Relaxed structures: Pca21 HfO2(110) on P-3m1 Ba3MgNb2O9(11-20)

2 cells of HfO2(110) on 1 of Ba3MgNb2O9(11-20), with [1-10] along [0001]; the film is strained by −0.9% and −2.3% in the plane and +1.4% along its normal. The learned potential PET-MAD placed the film on the substrate, for up to three pairs of terminations. DFT then relaxed up to 6 Å on each side of the interface, with the rest of the substrate held and the rest of the film rigid, and the same atoms of each slab alone.

The interface (21 Ba, 40 Hf, 7 Mg, 14 Nb and 143 O atoms), relaxed in r2SCAN+rVV10:
225
Lattice="7.0718 0 0 0 9.9798 0 0 0 53.76" pbc="T T F"
O 4.806 4.136 7.283
O 2.356 5.951 7.361
O 0.17 2.381 7.569
Ba 2.38 3.408 8.29
Nb 5.79 3.184 8.458
O 4.673 1.572 8.555
Ba 4.766 6.402 8.618
O 2.204 8.438 8.571
O 0.069 5.145 8.692
Nb 1.397 6.604 8.746
Ba 0.015 0.077 8.765
Mg 3.486 9.957 8.938
O 4.799 4.097 10.016
O 7.027 7.564 9.991
O 2.245 0.911 10.078
O 2.428 5.938 10.126
O 4.769 9.073 10.077
O 6.997 2.426 10.234
Nb 1.239 1.742 11.524
Ba 4.705 1.726 11.527
O 2.304 3.313 11.539
Mg 3.589 4.96 11.52
Ba 7.038 4.958 11.489
O 4.804 6.685 11.547
Nb 5.828 8.313 11.534
O 0.001 9.942 11.539
Ba 2.358 8.35 11.617
O 2.307 0.854 12.937
O 4.765 9.126 12.937
O 0 2.495 12.976
O 4.765 4.136 13.015
O 2.307 5.844 13.015
O 0 7.485 12.976
Ba 0 0 14.417
Mg 3.536 0 14.417
O 4.765 1.708 14.417
Ba 2.356 3.327 14.417
Nb 5.804 3.327 14.417
O 0 4.99 14.417
Nb 1.267 6.653 14.417
Ba 4.716 6.653 14.417
O 2.307 8.271 14.417
O 4.765 4.136 15.818
O 2.307 5.844 15.818
O 2.307 0.854 15.896
O 0 2.495 15.857
O 0 7.485 15.857
O 4.765 9.126 15.896
O 0 0 17.298
Nb 1.267 1.663 17.298
Ba 4.716 1.663 17.298
O 2.307 3.282 17.298
Ba 0 4.99 17.298
Mg 3.536 4.99 17.298
O 4.765 6.698 17.298
Ba 2.356 8.316 17.298
Nb 5.804 8.316 17.298
O 2.307 0.854 18.699
O 0 2.495 18.738
O 0 7.485 18.738
O 4.765 9.126 18.699
O 4.765 4.136 18.777
O 2.307 5.844 18.777
Ba 0 0 20.179
Mg 3.536 0 20.179
O 4.765 1.708 20.179
Ba 2.356 3.327 20.179
Nb 5.804 3.327 20.179
O 0 4.99 20.179
Nb 1.267 6.653 20.179
Ba 4.716 6.653 20.179
O 2.307 8.271 20.179
O 0 2.495 21.619
O 4.765 4.136 21.58
O 2.307 5.844 21.58
O 0 7.485 21.619
O 2.307 0.854 21.658
O 4.765 9.126 21.658
Ba 4.698 1.675 23.009
O 2.311 3.292 23.039
Nb 1.238 1.693 23.053
Mg 3.541 4.988 23.057
Ba 7.065 4.995 23.077
O 4.792 6.69 23.067
Ba 2.359 8.329 23.054
Nb 5.817 8.337 23.071
O 7.055 9.967 23.071
O 0.003 2.518 24.414
O 2.279 0.876 24.456
O 4.771 4.148 24.524
O 0.08 7.486 24.488
O 2.352 5.838 24.642
O 4.797 9.009 24.56
O 4.957 1.498 25.658
Mg 3.477 0.096 25.851
Nb 5.675 3.206 25.935
Ba 2.141 3.388 25.897
Ba 4.768 6.552 25.883
O 2.299 8.348 25.878
O 0.001 5.055 25.971
Nb 1.258 6.722 25.954
Ba 0.11 0.03 26.069
O 7.059 2.512 27.243
O 4.332 3.558 27.184
O 6.95 7.524 27.234
O 2.729 1.116 27.42
O 2.497 6.242 27.532
Hf 3.558 2.161 28.814
O 5.38 0.947 29.012
O 4.879 8.439 28.954
Hf 3.303 7.158 29.113
Hf 6.876 2.361 29.211
O 5.105 5.957 29.233
Hf 6.615 7.308 29.168
O 1.659 8.343 29.336
O 1.885 3.307 29.351
O 5.17 3.365 29.438
O 3.077 0.99 30.51
O 2.858 6.13 30.736
Hf 5.144 9.81 30.714
O 0.225 0.987 30.763
O 0.153 5.967 30.764
O 6.741 8.498 30.809
O 7.015 3.476 30.949
Hf 5.339 4.699 30.934
Hf 1.676 9.508 31.014
Hf 1.721 4.497 31.111
O 3.588 8.601 31.329
O 3.599 3.753 31.55
O 5.085 1.397 32.056
O 5.043 6.379 32.13
Hf 6.952 2.098 32.624
Hf 6.871 7.16 32.611
Hf 3.269 7.067 32.741
Hf 3.337 2.104 32.765
O 1.527 8.353 32.798
O 1.693 0.833 32.896
O 1.549 3.329 32.909
O 5.86 3.889 32.984
O 1.608 5.823 32.956
O 5.847 8.922 32.989
O 6.386 1.434 34.447
O 3.628 3.336 34.416
O 6.386 6.424 34.447
O 3.628 8.326 34.416
O 3.732 0.858 34.51
O 3.732 5.848 34.51
Hf 1.961 4.599 34.651
Hf 1.961 9.589 34.651
Hf 5.38 4.589 34.784
Hf 5.38 9.579 34.784
O 0.197 3.903 35.321
O 0.197 8.893 35.321
O 1.645 1.403 35.738
O 1.645 6.392 35.738
Hf 3.542 2.093 36.271
Hf 3.542 7.083 36.271
Hf 6.958 2.103 36.407
Hf 6.958 7.093 36.407
O 5.182 3.358 36.549
O 5.182 8.348 36.549
O 5.285 0.844 36.643
O 2.521 3.92 36.611
O 5.285 5.834 36.643
O 2.521 8.91 36.611
O 2.993 1.434 38.115
O 0.236 3.336 38.084
O 2.993 6.424 38.115
O 0.236 8.326 38.084
O 0.339 0.858 38.178
O 0.339 5.848 38.178
Hf 5.641 4.599 38.32
Hf 5.641 9.589 38.32
Hf 1.988 4.589 38.452
Hf 1.988 9.579 38.452
O 3.876 3.903 38.989
O 3.876 8.893 38.989
O 5.324 1.403 39.406
O 5.324 6.392 39.406
Hf 0.15 2.093 39.94
Hf 0.15 7.083 39.94
Hf 3.566 2.103 40.076
Hf 3.566 7.093 40.076
O 1.79 3.358 40.217
O 1.79 8.348 40.217
O 1.892 0.844 40.311
O 6.2 3.92 40.28
O 1.892 5.834 40.311
O 6.2 8.91 40.28
O 4.017 0.854 41.841
O 6.67 1.434 41.795
O 3.91 3.34 41.755
O 4.017 5.844 41.841
O 6.67 6.424 41.795
O 3.91 8.33 41.755
Hf 2.229 4.608 41.96
Hf 2.229 9.598 41.96
Hf 5.699 4.604 42.103
Hf 5.699 9.594 42.103
O 0.5 3.919 42.714
O 0.5 8.909 42.714
O 1.903 1.435 43.04
O 1.903 6.425 43.04
Hf 3.806 2.083 43.596
Hf 3.806 7.073 43.596
Hf 0.225 2.103 43.917
O 5.489 3.332 43.907
O 2.872 4 43.932
Hf 0.225 7.093 43.917
O 5.489 8.321 43.907
O 2.872 8.99 43.932
O 5.546 0.852 44.009
O 5.546 5.842 44.009
O 3.149 1.537 45.373
O 3.149 6.527 45.373
O 0.556 3.368 45.543
Hf 5.957 4.533 45.511
O 0.556 8.358 45.543
Hf 5.957 9.523 45.511
O 0.494 0.822 45.596
O 0.494 5.812 45.596
Hf 2.393 4.737 45.661
Hf 2.393 9.727 45.661
O 4.223 4.304 46.473
O 4.223 9.294 46.473

The strained slab of Pca21 HfO2(110) alone (40 Hf and 80 O atoms), relaxed in r2SCAN+rVV10:
120
Lattice="7.0718 0 0 0 9.9798 0 0 0 32" pbc="T T F"
O 1.277 1.815 6.904
O 1.278 6.805 6.904
Hf 3.108 2.229 7.708
Hf 3.108 7.219 7.708
O 4.94 0.878 7.833
O 5.003 3.32 7.792
O 4.94 5.868 7.833
O 5.003 8.31 7.792
Hf 6.614 2.044 7.861
Hf 6.614 7.034 7.861
O 2.38 4.035 8.011
O 2.38 9.025 8.011
O 2.615 1.52 9.445
O 7.031 3.348 9.359
O 2.615 6.509 9.445
O 7.031 8.337 9.359
O 0.01 0.837 9.459
Hf 5.27 4.597 9.456
O 0.01 5.827 9.459
Hf 5.27 9.587 9.456
Hf 1.692 4.581 9.77
Hf 1.692 9.571 9.77
O 3.594 3.954 10.354
O 3.594 8.944 10.354
O 5.003 1.451 10.64
O 5.003 6.441 10.64
Hf 6.88 2.111 11.261
Hf 6.881 7.1 11.26
Hf 3.272 2.118 11.404
Hf 3.272 7.108 11.404
O 1.483 3.352 11.53
O 1.483 8.342 11.53
O 1.586 0.852 11.618
O 5.914 3.948 11.57
O 1.586 5.842 11.618
O 5.914 8.938 11.57
O 3.715 0.863 13.148
O 6.369 1.439 13.085
O 3.612 3.34 13.055
O 3.715 5.853 13.148
O 6.369 6.429 13.085
O 3.612 8.33 13.055
Hf 1.945 4.604 13.29
Hf 1.945 9.594 13.29
Hf 5.364 4.594 13.422
Hf 5.364 9.584 13.422
O 0.18 3.908 13.959
O 0.18 8.898 13.959
O 1.628 1.407 14.376
O 1.628 6.397 14.376
Hf 3.526 2.098 14.91
Hf 3.526 7.088 14.91
Hf 6.942 2.107 15.046
Hf 6.942 7.097 15.046
O 5.166 3.362 15.188
O 2.505 3.925 15.25
O 5.166 8.352 15.188
O 2.505 8.915 15.25
O 5.268 0.849 15.281
O 5.268 5.839 15.281
O 0.219 3.34 16.723
O 0.219 8.33 16.723
O 0.323 0.863 16.816
O 2.977 1.439 16.753
O 0.323 5.853 16.816
O 2.977 6.429 16.753
Hf 5.624 4.604 16.958
Hf 5.624 9.594 16.958
Hf 1.971 4.594 17.09
Hf 1.971 9.584 17.09
O 3.86 3.908 17.627
O 3.86 8.898 17.627
O 5.308 1.407 18.044
O 5.308 6.397 18.044
Hf 0.133 2.098 18.578
Hf 0.133 7.088 18.578
Hf 3.549 2.107 18.714
Hf 3.549 7.097 18.714
O 1.876 0.849 18.949
O 1.774 3.362 18.856
O 6.184 3.925 18.918
O 1.876 5.839 18.949
O 1.774 8.352 18.856
O 6.184 8.915 18.918
O 6.654 1.439 20.433
O 3.894 3.345 20.393
O 6.654 6.428 20.433
O 3.894 8.335 20.393
O 4.001 0.858 20.479
O 4.001 5.848 20.479
Hf 2.213 4.613 20.599
Hf 2.213 9.603 20.599
Hf 5.683 4.609 20.741
Hf 5.683 9.599 20.741
O 0.484 3.923 21.352
O 0.484 8.913 21.352
O 1.886 1.44 21.678
O 1.886 6.429 21.678
Hf 3.789 2.088 22.235
Hf 3.789 7.078 22.235
O 5.473 3.336 22.546
O 5.473 8.326 22.546
O 5.529 0.857 22.647
Hf 0.208 2.107 22.556
O 2.856 4.004 22.57
O 5.529 5.846 22.647
Hf 0.208 7.097 22.556
O 2.856 8.994 22.57
O 3.132 1.542 24.011
O 3.132 6.532 24.011
Hf 5.941 4.538 24.149
Hf 5.941 9.528 24.149
O 0.478 0.827 24.234
O 0.539 3.373 24.181
O 0.478 5.817 24.234
O 0.539 8.363 24.181
Hf 2.376 4.742 24.299
Hf 2.376 9.731 24.299
O 4.207 4.309 25.111
O 4.207 9.299 25.111

The interface (21 Ba, 40 Hf, 7 Mg, 14 Nb and 143 O atoms), relaxed in r2SCAN+rVV10:
225
Lattice="7.0718 0 0 0 9.9798 0 0 0 51.84" pbc="T T F"
O 4.806 4.136 6.79
O 2.356 5.951 6.868
O 0.17 2.381 7.076
Ba 2.38 3.408 7.797
Nb 5.79 3.184 7.965
O 4.673 1.572 8.062
Ba 4.766 6.402 8.125
O 2.204 8.438 8.078
O 0.069 5.145 8.199
Ba 0.015 0.077 8.272
Nb 1.397 6.604 8.252
Mg 3.486 9.957 8.445
O 4.799 4.097 9.523
O 7.027 7.564 9.498
O 2.245 0.911 9.585
O 2.428 5.938 9.633
O 4.769 9.073 9.584
O 6.997 2.426 9.741
Nb 1.239 1.742 11.031
Ba 4.705 1.726 11.034
O 2.304 3.313 11.046
Mg 3.589 4.96 11.027
Ba 7.038 4.958 10.996
Nb 5.828 8.313 11.041
O 0.001 9.942 11.046
O 4.804 6.685 11.054
Ba 2.358 8.35 11.124
O 2.307 0.854 12.444
O 4.765 9.126 12.444
O 0 2.495 12.483
O 4.765 4.136 12.522
O 2.307 5.844 12.522
O 0 7.485 12.483
Ba 0 0 13.924
Mg 3.536 0 13.924
O 4.765 1.708 13.924
Ba 2.356 3.327 13.924
Nb 5.804 3.327 13.924
O 0 4.99 13.924
Nb 1.267 6.653 13.924
Ba 4.716 6.653 13.924
O 2.307 8.271 13.924
O 4.765 4.136 15.325
O 2.307 5.844 15.325
O 2.307 0.854 15.403
O 0 2.495 15.364
O 0 7.485 15.364
O 4.765 9.126 15.403
O 0 0 16.805
Nb 1.267 1.663 16.805
Ba 4.716 1.663 16.805
O 2.307 3.282 16.805
Ba 0 4.99 16.805
Mg 3.536 4.99 16.805
O 4.765 6.698 16.805
Ba 2.356 8.316 16.805
Nb 5.804 8.316 16.805
O 2.307 0.854 18.206
O 0 2.495 18.245
O 0 7.485 18.245
O 4.765 9.126 18.206
O 4.765 4.136 18.284
O 2.307 5.844 18.284
Ba 0 0 19.686
Mg 3.536 0 19.686
O 4.765 1.708 19.686
Ba 2.356 3.327 19.686
Nb 5.804 3.327 19.686
O 0 4.99 19.686
Nb 1.267 6.653 19.686
Ba 4.716 6.653 19.686
O 2.307 8.271 19.686
O 0 2.495 21.126
O 4.765 4.136 21.087
O 2.307 5.844 21.087
O 0 7.485 21.126
O 2.307 0.854 21.165
O 4.765 9.126 21.165
O 7.034 0.038 22.539
Ba 4.671 1.623 22.461
Nb 1.209 1.65 22.552
O 2.258 3.294 22.603
Mg 3.526 5.008 22.571
Ba 7.049 5.004 22.585
O 4.799 6.685 22.559
Ba 2.382 8.307 22.576
Nb 5.841 8.289 22.601
O 6.949 2.497 23.912
O 0.173 7.613 23.925
O 2.217 0.845 24.026
O 4.777 4.207 23.951
O 4.781 8.998 24.039
O 2.375 5.981 24.258
O 4.725 1.526 25.146
Nb 5.48 3.168 25.366
Ba 1.962 3.316 25.351
Ba 0.069 0.097 25.498
O 0 5.181 25.479
Mg 3.685 9.902 25.452
Ba 4.689 6.493 25.577
Nb 1.172 6.678 25.618
O 2.386 8.537 25.945
O 4.063 3.733 26.514
O 6.829 7.712 26.512
O 6.865 2.711 26.65
O 2.219 6.409 27.199
O 4.658 9.285 27.309
O 2.185 1.708 28.004
Hf 2.999 8.247 28.017
O 5.171 4.536 28.408
O 4.655 7.053 28.382
Hf 6.305 8.264 28.352
O 4.939 1.964 28.541
Hf 3.399 3.273 28.548
O 1.155 9.136 28.485
Hf 6.685 3.235 28.589
O 1.438 4.202 28.671
O 6.943 6.644 29.365
O 6.977 1.604 29.745
Hf 1.681 0.73 29.759
O 3.4 9.451 29.893
Hf 4.963 5.828 29.98
O 2.909 7.015 30.142
Hf 4.987 0.838 30.187
Hf 1.418 5.64 30.154
O 6.084 9.09 30.245
O 3.398 4.509 30.302
O 3.191 2.022 30.401
O 6.451 4.318 30.468
O 1.324 9.59 31.665
O 5.447 6.701 31.792
O 5.486 1.709 31.89
O 1.384 4.622 31.894
O 1.072 7.072 31.943
Hf 2.909 8.27 31.893
O 1.17 2.14 32.05
Hf 2.975 3.299 32.093
Hf 6.593 8.396 32.152
Hf 6.663 3.389 32.257
O 4.645 9.224 32.486
O 4.719 4.143 32.683
O 3.24 6.601 33.121
O 3.256 1.586 33.219
Hf 1.347 0.888 33.676
Hf 1.347 5.878 33.676
Hf 5.003 0.878 33.813
Hf 5.003 5.868 33.813
O 6.676 2.136 34.048
O 2.369 4.051 34.017
O 6.779 4.613 33.954
O 6.676 7.126 34.048
O 2.369 9.04 34.017
O 6.779 9.603 33.954
O 1.896 1.546 35.52
O 4.654 4.635 35.49
O 1.896 6.536 35.52
O 4.654 9.624 35.49
O 4.55 2.122 35.583
O 4.55 7.112 35.583
Hf 6.321 3.371 35.725
Hf 6.321 8.361 35.725
Hf 2.902 3.381 35.857
Hf 2.902 8.371 35.857
O 1.013 4.067 36.394
O 1.013 9.057 36.394
O 6.637 1.578 36.811
O 6.637 6.568 36.811
Hf 4.74 0.888 37.345
Hf 4.74 5.878 37.345
Hf 1.324 0.878 37.481
Hf 1.324 5.868 37.481
O 3.099 4.613 37.623
O 3.099 9.603 37.623
O 2.997 2.136 37.716
O 5.761 4.051 37.685
O 2.997 7.126 37.716
O 5.761 9.04 37.685
O 5.288 1.546 39.189
O 0.975 4.635 39.158
O 5.288 6.536 39.189
O 0.975 9.624 39.158
O 0.871 2.122 39.252
O 0.871 7.112 39.252
Hf 2.641 3.371 39.393
Hf 2.641 8.361 39.393
Hf 6.294 3.381 39.526
Hf 6.294 8.371 39.526
O 4.406 4.067 40.062
O 4.406 9.057 40.062
O 2.954 1.582 40.491
O 2.954 6.572 40.491
Hf 1.044 0.863 40.968
Hf 1.044 5.853 40.968
Hf 4.745 0.896 41.117
Hf 4.745 5.886 41.117
O 6.48 4.611 41.286
O 6.48 9.601 41.286
O 6.407 2.135 41.412
O 2.099 4.056 41.361
O 6.407 7.124 41.412
O 2.099 9.045 41.361
O 1.548 1.605 42.83
O 4.35 4.667 42.815
O 1.548 6.595 42.83
O 4.35 9.656 42.815
O 4.313 2.129 42.903
O 4.313 7.119 42.903
Hf 6.029 3.407 43.217
Hf 6.029 8.397 43.217
Hf 2.659 3.391 43.258
Hf 2.659 8.381 43.258
O 0.765 4.139 43.641
O 0.765 9.129 43.641
O 6.36 1.779 44.534
O 6.36 6.769 44.534
Hf 4.418 0.842 44.561
Hf 1.148 0.906 44.612
Hf 4.418 5.832 44.561
Hf 1.148 5.896 44.612
O 2.788 4.646 44.889
O 2.788 9.636 44.889
O 2.714 2.099 45.044
O 5.555 4.287 44.993
O 2.714 7.088 45.044
O 5.555 9.277 44.993

The strained slab of Pca21 HfO2(110) alone (40 Hf and 80 O atoms), relaxed in r2SCAN+rVV10:
120
Lattice="7.0718 0 0 0 9.9798 0 0 0 30.24" pbc="T T F"
O 2.096 1.773 6.733
O 4.962 4.57 6.681
O 2.096 6.763 6.733
O 4.962 9.56 6.681
O 4.866 2.126 6.85
O 4.866 7.116 6.85
Hf 6.521 3.37 7.11
Hf 6.521 8.36 7.11
Hf 3.242 3.313 7.161
O 1.298 4.252 7.222
Hf 3.242 8.303 7.161
O 1.298 9.242 7.222
O 6.894 1.624 8.09
O 6.894 6.614 8.09
Hf 1.626 0.894 8.518
Hf 5.002 0.873 8.47
Hf 1.626 5.883 8.517
Hf 5.002 5.863 8.47
O 3.352 4.604 8.824
O 3.352 9.593 8.824
O 3.3 2.148 8.912
O 6.109 4.072 8.895
O 3.3 7.138 8.912
O 6.109 9.062 8.895
O 1.251 4.613 10.311
O 1.251 9.603 10.311
O 5.556 1.537 10.367
O 1.173 2.101 10.442
O 5.556 6.527 10.367
O 1.173 7.091 10.442
Hf 2.916 3.373 10.608
Hf 2.916 8.363 10.607
Hf 6.609 3.344 10.751
Hf 6.609 8.334 10.751
O 4.702 4.051 11.24
O 4.702 9.041 11.24
O 3.245 1.56 11.681
O 3.245 6.55 11.681
Hf 1.353 0.87 12.193
Hf 1.353 5.86 12.193
Hf 5.009 0.86 12.329
Hf 5.009 5.85 12.329
O 2.374 4.033 12.533
O 6.784 4.595 12.471
O 2.374 9.023 12.533
O 6.784 9.585 12.471
O 6.682 2.119 12.564
O 6.682 7.109 12.564
O 1.901 1.528 14.037
O 4.659 4.617 14.006
O 1.901 6.518 14.037
O 4.659 9.607 14.006
O 4.556 2.104 14.1
O 4.556 7.094 14.1
Hf 6.326 3.353 14.241
Hf 6.326 8.343 14.241
Hf 2.907 3.363 14.374
Hf 2.907 8.353 14.374
O 1.019 4.049 14.911
O 1.019 9.039 14.911
O 6.643 1.56 15.328
O 6.643 6.55 15.328
Hf 4.745 0.87 15.861
Hf 4.745 5.86 15.861
Hf 1.329 0.86 15.997
Hf 1.329 5.85 15.997
O 3.105 4.595 16.139
O 3.105 9.585 16.139
O 3.002 2.119 16.233
O 5.766 4.033 16.201
O 3.002 7.109 16.233
O 5.766 9.023 16.201
O 5.294 1.528 17.705
O 0.98 4.617 17.675
O 5.294 6.518 17.705
O 0.98 9.607 17.675
O 0.876 2.104 17.768
O 0.876 7.094 17.768
Hf 2.647 3.353 17.91
Hf 2.647 8.343 17.91
Hf 6.3 3.363 18.042
Hf 6.3 8.353 18.042
O 4.411 4.049 18.579
O 4.411 9.039 18.579
O 2.959 1.564 19.007
O 2.959 6.554 19.007
Hf 1.05 0.846 19.485
Hf 1.05 5.835 19.485
Hf 4.75 0.878 19.634
Hf 4.75 5.868 19.634
O 6.486 4.593 19.802
O 6.486 9.583 19.802
O 6.413 2.117 19.928
O 2.105 4.038 19.878
O 6.413 7.106 19.928
O 2.105 9.027 19.878
O 1.554 1.587 21.346
O 4.355 4.649 21.332
O 1.554 6.577 21.346
O 4.355 9.639 21.332
O 4.319 2.111 21.419
O 4.319 7.101 21.419
Hf 6.035 3.389 21.733
Hf 6.035 8.379 21.733
Hf 2.664 3.373 21.774
Hf 2.664 8.363 21.774
O 0.77 4.121 22.158
O 0.77 9.111 22.158
Hf 4.423 0.824 23.078
Hf 1.153 0.888 23.129
O 6.365 1.761 23.051
Hf 4.423 5.814 23.078
Hf 1.153 5.878 23.129
O 6.365 6.751 23.051
O 2.793 4.628 23.406
O 2.793 9.618 23.406
O 5.561 4.269 23.509
O 5.561 9.259 23.509
O 2.72 2.081 23.561
O 2.72 7.071 23.561
